Relaxed surfaces of Pd2NbTe3 (P21/m)

Miller indices refer to the conventional cell with roughly a = 7.8 Å, b = 3.8 Å, c = 10.8 Å, beta = 105.6°. A slab's termination, or an adsorbate's site, needn't be the most stable one. Unless it was free, the lattice is the bulk crystal's, which may come from another functional.

A (10-1) slab with H added as an adsorbate (HNb4Pd8Te12), relaxed in r2SCAN with the first 12 atoms held:
25
Lattice="7.6552 0 0 0 11.4183 0 0 0 18.7843" pbc="T T F"
Te 2.871 4.603 6.17
Te 6.698 4.603 6.17
Te 0.957 8.562 6.164
Te 4.785 8.562 6.164
Te 2.871 0.512 6.405
Te 6.698 0.512 6.405
Pd 2.871 7.036 7.259
Pd 6.698 7.036 7.259
Nb 2.871 9.733 8.041
Nb 6.698 9.733 8.041
Pd 2.871 2.756 8.083
Pd 6.698 2.756 8.083
Pd 4.789 0.631 8.225
Nb 0.943 5.093 8.235
Pd 0.99 0.638 8.272
Nb 4.797 5.067 8.252
H 2.412 1.335 8.955
Pd 0.956 7.754 9.026
Pd 4.78 7.756 9.03
Te 4.841 2.904 9.914
Te 0.865 2.984 9.94
Te 2.87 6.213 10.124
Te 6.694 6.25 10.133
Te 0.94 10.168 10.136
Te 4.773 10.192 10.117

A (10-1) slab with H added as an adsorbate (HNb4Pd8Te12), relaxed in r2SCAN with the first 12 atoms held:
25
Lattice="7.6552 0 0 0 11.4183 0 0 0 18.7843" pbc="T T F"
Te 2.871 4.603 6.17
Te 6.698 4.603 6.17
Te 0.957 8.562 6.164
Te 4.785 8.562 6.164
Te 2.871 0.512 6.405
Te 6.698 0.512 6.405
Pd 2.871 7.036 7.259
Pd 6.698 7.036 7.259
Nb 2.871 9.733 8.041
Nb 6.698 9.733 8.041
Pd 2.871 2.756 8.083
Pd 6.698 2.756 8.083
Nb 0.941 5.082 8.247
Nb 4.801 5.082 8.247
Pd 0.996 0.639 8.261
Pd 4.745 0.639 8.261
H 2.871 1.26 8.825
Pd 0.959 7.756 9.027
Pd 4.782 7.756 9.027
Te 0.877 2.948 9.928
Te 4.865 2.948 9.928
Te 2.871 6.216 10.125
Te 6.698 6.255 10.135
Te 0.953 10.178 10.13
Te 4.788 10.178 10.13
